Relaxed structures from a DFT study of F at the coincidence interface of Mo(110) with O-terminated α-quartz SiO2(0001)

They can include metastable forms and reference structures, such as a clean host or a free molecule. Learned potentials proposed many of the starting structures, and made any amorphous part.

A slab (FMo100O72Si30, net moment 3.5 μB), relaxed in r2SCAN with the first 35 atoms held:
203
Lattice="-5.4572 7.7176 0 -11.8239 -5.1451 0 0 0 35.64" pbc="T T F"
Si -12.531 -2.792 15.338
Si -7.523 -2.19 15.453
Si -14.877 1.474 15.468
Si -10.098 1.715 15.466
Si -5.642 1.717 15.479
Si -8.305 5.784 15.452
O -11.284 -2.181 16.149
O -13.486 1.748 16.289
O -7.02 1.66 16.337
O -9.639 5.588 16.342
O -8.462 -3.113 16.423
O -1.855 1.932 16.425
O -6.837 -1.115 16.478
O -10.925 0.724 16.47
O -9.459 2.805 16.505
O -16.039 1.476 16.639
O -4.506 1.902 16.625
O -7.241 6.363 16.605
Mo -7.851 2.904 17.947
Mo -13.236 3.101 17.922
Mo -7.103 0.399 17.982
Mo -1.542 0.508 18.017
Mo -12.432 0.595 17.952
Mo -11.426 -2.147 18.101
Mo -5.852 -2.061 18.081
Mo -5.995 5.548 18.121
Mo -8.857 -2.112 18.238
Mo -9.684 0.322 18.194
Mo -16.141 3.01 18.227
Mo -5.123 3.145 18.238
Mo -2.332 3.076 18.17
Mo -10.656 3.222 18.189
Mo -8.697 5.745 18.187
Mo -15.092 0.411 18.263
Mo -4.177 0.569 18.258
O -3.876 0.291 6.492
O -6.862 4.266 6.543
O -13.821 -0.536 6.612
O -9.389 -0.775 6.688
O -11.229 -3.999 6.813
O -12.011 2.929 6.919
O -3.329 3.776 7.002
O -7.999 1.277 7.318
O -9.92 -3.282 7.421
O -9.955 5.667 7.54
O -5.906 -2.199 7.777
Si -3.971 -0.492 7.884
Si -8.968 0.091 7.991
O -8.259 2.536 7.988
Si -6.902 3.521 7.964
Si -13.979 -1.15 8.094
Si -11.82 3.937 8.133
Si -10.669 -4.449 8.263
O -5.563 2.698 8.346
O -13.079 -2.349 8.647
O -2.561 -0.818 8.646
O -15.462 1.849 8.552
O -10.202 0.74 8.816
O -4.87 0.257 9.015
O -13.181 4.336 8.969
O -8.11 -0.749 9.072
O -10.794 3.301 9.224
O -7.204 4.455 9.262
O -14.235 -0.259 9.408
O -11.478 -4.097 9.622
Si -5.311 1.694 9.577
Si -7.913 5.783 9.811
Si -7.825 -2.079 9.921
Si -15.128 0.993 9.879
Si -10.451 1.89 9.913
Si -12.442 -2.864 10.033
O -6.651 1.544 10.446
O -9.359 5.407 10.407
O -4.205 2.336 10.574
O -4.636 5.593 10.607
O -6.489 -1.936 10.804
O -11.58 -1.734 10.814
O -11.702 1.45 10.842
O -14.297 1.872 10.949
O -9.19 2.04 10.912
O -9.03 -2.301 10.964
O -1.731 1.795 11.094
O -7.077 6.386 11.061
Si -5.057 -2.093 11.481
Si -7.756 1.782 11.564
Si -3.108 2.331 11.74
Si -5.656 6.104 11.743
Si -10.323 -1.903 11.811
Si -12.939 1.745 11.808
O -4.789 -0.734 12.31
O -16.901 2.289 12.413
O -2.978 3.822 12.37
O -7.727 0.454 12.499
O -7.437 3.046 12.526
O -12.761 3.138 12.63
O -10.473 4.396 12.551
O -10.124 -0.534 12.661
O -10.537 -3.06 12.907
O -13.061 0.552 12.898
O -3.474 1.392 13.001
O -5.819 5.051 12.959
Si -13.952 -0.614 13.542
Si -8.798 -0.182 13.512
Si -4.157 0.048 13.539
Si -11.519 3.652 13.521
Si -10.944 -4.45 13.559
Si -6.673 3.889 13.648
O -8.301 -1.534 14.224
O -13.035 -1.719 14.263
O -3.034 -0.81 14.323
O -10.909 2.357 14.256
O -15.162 2.641 14.401
O -5.64 2.99 14.502
O -12.145 -4.182 14.613
O -5.334 0.403 14.608
O -14.884 0.047 14.71
O -8.981 0.84 14.737
O -7.735 4.463 14.744
O -11.863 4.622 14.758
Mo -11.512 1.795 20.227
Mo -8.725 1.767 20.248
Mo -12.398 -3.367 20.341
Mo -9.654 -3.392 20.309
Mo -13.249 -0.811 20.315
Mo -10.594 -0.78 20.33
Mo -7.819 -0.83 20.335
Mo -5.133 -0.788 20.293
Mo -14.175 1.761 20.284
Mo -6.052 1.795 20.29
Mo -3.268 1.769 20.312
Mo -9.641 4.335 20.305
Mo -12.405 4.38 20.34
Mo -6.947 4.357 20.297
Mo -4.182 4.353 20.348
Mo -5.145 6.933 20.296
Mo -2.356 -0.797 20.37
Mo -6.012 -2.095 22.537
Mo -15.11 0.489 22.538
Mo -9.668 0.498 22.524
Mo -6.936 0.483 22.539
Mo -13.285 3.058 22.534
Mo -10.553 3.054 22.526
Mo -7.842 3.052 22.544
Mo -5.116 3.051 22.549
Mo -8.752 5.635 22.545
Mo -11.471 -2.106 22.561
Mo -8.765 -2.067 22.552
Mo -12.37 0.489 22.55
Mo -4.209 0.489 22.555
Mo -1.476 0.484 22.552
Mo -16.016 3.052 22.554
Mo -2.374 3.068 22.559
Mo -6.015 5.62 22.558
Mo -12.374 -3.367 24.79
Mo -9.651 -3.377 24.773
Mo -13.295 -0.801 24.764
Mo -10.562 -0.793 24.806
Mo -7.841 -0.796 24.768
Mo -5.109 -0.798 24.772
Mo -2.375 -0.798 24.787
Mo -14.206 1.772 24.769
Mo -11.473 1.771 24.764
Mo -8.75 1.773 24.776
Mo -6.022 1.774 24.767
Mo -3.289 1.77 24.773
Mo -12.386 4.342 24.755
Mo -9.658 4.339 24.762
Mo -6.938 4.341 24.774
Mo -4.199 4.341 24.78
Mo -5.106 6.919 24.769
Mo -11.498 -2.078 27.02
Mo -8.755 -2.089 27.016
Mo -6.022 -2.081 26.969
Mo -15.106 0.477 26.984
Mo -12.389 0.491 27
Mo -9.67 0.476 27.036
Mo -6.949 0.49 27.038
Mo -4.206 0.488 26.994
Mo -1.474 0.491 27.033
Mo -7.84 3.046 27.027
Mo -5.113 3.049 26.99
Mo -2.365 3.043 27.021
Mo -16.037 3.062 27.034
Mo -13.29 3.06 26.971
Mo -10.554 3.065 27.026
Mo -8.747 5.64 27.02
Mo -6.017 5.616 27.015
Mo -9.6 -3.415 29.065
Mo -5.14 -0.836 29.131
Mo -2.375 -0.795 29.078
Mo -13.29 -0.749 29.088
Mo -10.579 -0.691 29.107
Mo -14.149 1.746 29.129
Mo -11.575 1.834 29.111
Mo -5.918 1.76 29.122
Mo -3.391 1.789 29.113
Mo -6.899 4.335 29.079
Mo -12.445 4.389 29.128
Mo -9.68 4.409 29.094
Mo -4.197 4.375 29.129
Mo -5.099 6.83 29.102
Mo -7.753 -0.872 29.175
F -9.112 -0.18 30.581

A slab (FMo100O72Si30, net moment 3.5 μB), relaxed in r2SCAN with the first 35 atoms held:
203
Lattice="-5.4572 7.7176 0 -11.8239 -5.1451 0 0 0 35.64" pbc="T T F"
Si -12.531 -2.792 15.338
Si -7.523 -2.19 15.453
Si -14.877 1.474 15.468
Si -10.098 1.715 15.466
Si -5.642 1.717 15.479
Si -8.305 5.784 15.452
O -11.284 -2.181 16.149
O -13.486 1.748 16.289
O -7.02 1.66 16.337
O -9.639 5.588 16.342
O -8.462 -3.113 16.423
O -1.855 1.932 16.425
O -6.837 -1.115 16.478
O -10.925 0.724 16.47
O -9.459 2.805 16.505
O -16.039 1.476 16.639
O -4.506 1.902 16.625
O -7.241 6.363 16.605
Mo -7.851 2.904 17.947
Mo -13.236 3.101 17.922
Mo -7.103 0.399 17.982
Mo -1.542 0.508 18.017
Mo -12.432 0.595 17.952
Mo -11.426 -2.147 18.101
Mo -5.852 -2.061 18.081
Mo -5.995 5.548 18.121
Mo -8.857 -2.112 18.238
Mo -9.684 0.322 18.194
Mo -16.141 3.01 18.227
Mo -5.123 3.145 18.238
Mo -2.332 3.076 18.17
Mo -10.656 3.222 18.189
Mo -8.697 5.745 18.187
Mo -15.092 0.411 18.263
Mo -4.177 0.569 18.258
O -3.883 0.286 6.49
O -6.86 4.259 6.542
O -13.826 -0.547 6.61
O -9.393 -0.782 6.691
O -11.234 -4.006 6.812
O -12.019 2.921 6.924
O -3.334 3.766 7.005
O -8.005 1.275 7.314
O -9.923 -3.289 7.414
O -9.958 5.66 7.542
O -5.91 -2.204 7.771
Si -3.974 -0.498 7.883
Si -8.971 0.088 7.991
O -8.261 2.532 7.991
Si -6.903 3.516 7.963
Si -13.982 -1.157 8.094
Si -11.824 3.933 8.133
Si -10.67 -4.453 8.261
O -5.565 2.692 8.345
O -15.463 1.844 8.55
O -13.08 -2.355 8.649
O -2.563 -0.824 8.642
O -10.204 0.739 8.817
O -4.87 0.252 9.015
O -13.185 4.335 8.969
O -8.111 -0.749 9.072
O -10.797 3.3 9.225
O -7.203 4.451 9.261
O -14.233 -0.261 9.406
O -11.474 -4.098 9.622
Si -5.308 1.691 9.577
Si -7.911 5.781 9.809
Si -7.826 -2.079 9.921
Si -15.126 0.991 9.877
Si -10.45 1.89 9.913
Si -12.44 -2.866 10.034
O -9.356 5.405 10.409
O -6.643 1.542 10.453
O -4.195 2.334 10.566
O -4.631 5.591 10.608
O -6.486 -1.938 10.801
O -11.577 -1.733 10.81
O -11.697 1.45 10.848
O -14.293 1.872 10.945
O -9.185 2.041 10.907
O -9.027 -2.299 10.969
O -1.724 1.794 11.099
O -7.072 6.387 11.055
Si -5.056 -2.096 11.481
Si -7.754 1.78 11.565
Si -3.105 2.329 11.738
Si -5.654 6.103 11.742
Si -10.323 -1.903 11.812
Si -12.939 1.745 11.808
O -4.791 -0.738 12.312
O -16.899 2.287 12.413
O -2.978 3.819 12.37
O -7.73 0.45 12.498
O -7.439 3.043 12.529
O -10.474 4.392 12.549
O -12.763 3.138 12.631
O -10.127 -0.534 12.663
O -10.539 -3.06 12.906
O -13.063 0.552 12.897
O -3.476 1.39 12.997
O -5.821 5.049 12.957
Si -13.953 -0.614 13.542
Si -8.799 -0.183 13.513
Si -4.158 0.046 13.539
Si -11.52 3.651 13.521
Si -10.945 -4.45 13.559
Si -6.673 3.888 13.648
O -8.303 -1.534 14.226
O -13.036 -1.718 14.263
O -3.034 -0.809 14.323
O -10.911 2.356 14.257
O -15.162 2.642 14.402
O -5.639 2.991 14.503
O -12.146 -4.182 14.612
O -5.335 0.403 14.608
O -14.885 0.047 14.71
O -8.981 0.841 14.736
O -7.735 4.463 14.744
O -11.863 4.623 14.756
Mo -11.514 1.797 20.229
Mo -8.725 1.763 20.242
Mo -12.398 -3.367 20.339
Mo -9.654 -3.391 20.311
Mo -13.25 -0.811 20.315
Mo -10.595 -0.782 20.332
Mo -7.817 -0.831 20.334
Mo -5.131 -0.786 20.292
Mo -14.177 1.759 20.284
Mo -6.05 1.795 20.291
Mo -3.264 1.768 20.312
Mo -9.641 4.336 20.303
Mo -12.406 4.38 20.336
Mo -6.949 4.356 20.295
Mo -5.144 6.934 20.295
Mo -2.355 -0.796 20.372
Mo -4.182 4.35 20.35
Mo -8.758 -2.071 22.544
Mo -6.005 -2.099 22.538
Mo -15.11 0.492 22.541
Mo -12.375 0.49 22.547
Mo -9.669 0.497 22.514
Mo -6.933 0.482 22.539
Mo -10.554 3.05 22.517
Mo -5.113 3.049 22.546
Mo -13.287 3.062 22.535
Mo -7.848 3.057 22.539
Mo -8.757 5.638 22.549
Mo -11.466 -2.099 22.563
Mo -4.204 0.487 22.555
Mo -1.476 0.484 22.561
Mo -16.021 3.057 22.555
Mo -2.37 3.064 22.566
Mo -6.017 5.62 22.563
Mo -12.383 4.344 24.75
Mo -12.386 -3.384 24.803
Mo -9.655 -3.38 24.783
Mo -13.295 -0.808 24.768
Mo -10.566 -0.807 24.785
Mo -7.839 -0.797 24.753
Mo -5.103 -0.793 24.783
Mo -2.372 -0.791 24.805
Mo -14.205 1.771 24.77
Mo -11.472 1.773 24.757
Mo -8.749 1.78 24.759
Mo -6.018 1.774 24.762
Mo -3.301 1.775 24.781
Mo -4.198 4.343 24.784
Mo -9.653 4.356 24.782
Mo -6.932 4.353 24.755
Mo -5.095 6.917 24.773
Mo -11.492 -2.089 27.044
Mo -8.741 -2.102 27.01
Mo -6.028 -2.072 27.008
Mo -15.103 0.477 26.979
Mo -12.389 0.498 27.006
Mo -9.656 0.472 27.014
Mo -6.925 0.498 26.997
Mo -4.18 0.475 27.037
Mo -1.452 0.483 26.986
Mo -2.357 3.037 27.027
Mo -16.047 3.066 27.034
Mo -13.299 3.052 27.001
Mo -10.564 3.079 27.015
Mo -7.828 3.052 26.99
Mo -5.135 3.077 26.98
Mo -8.727 5.629 27.036
Mo -6.031 5.636 27.018
Mo -9.583 -3.353 29.097
Mo -5.191 -0.855 29.089
Mo -10.543 -0.779 29.087
Mo -7.802 -0.769 29.127
Mo -13.275 -0.698 29.107
Mo -14.235 1.755 29.132
Mo -11.454 1.811 29.118
Mo -8.725 1.764 29.125
Mo -6.02 1.836 29.125
Mo -3.412 1.828 29.071
Mo -12.438 4.327 29.129
Mo -9.656 4.331 29.08
Mo -4.124 4.296 29.1
Mo -5.056 6.759 29.142
Mo -6.92 4.337 29.189
F -6.58 6.103 30.406
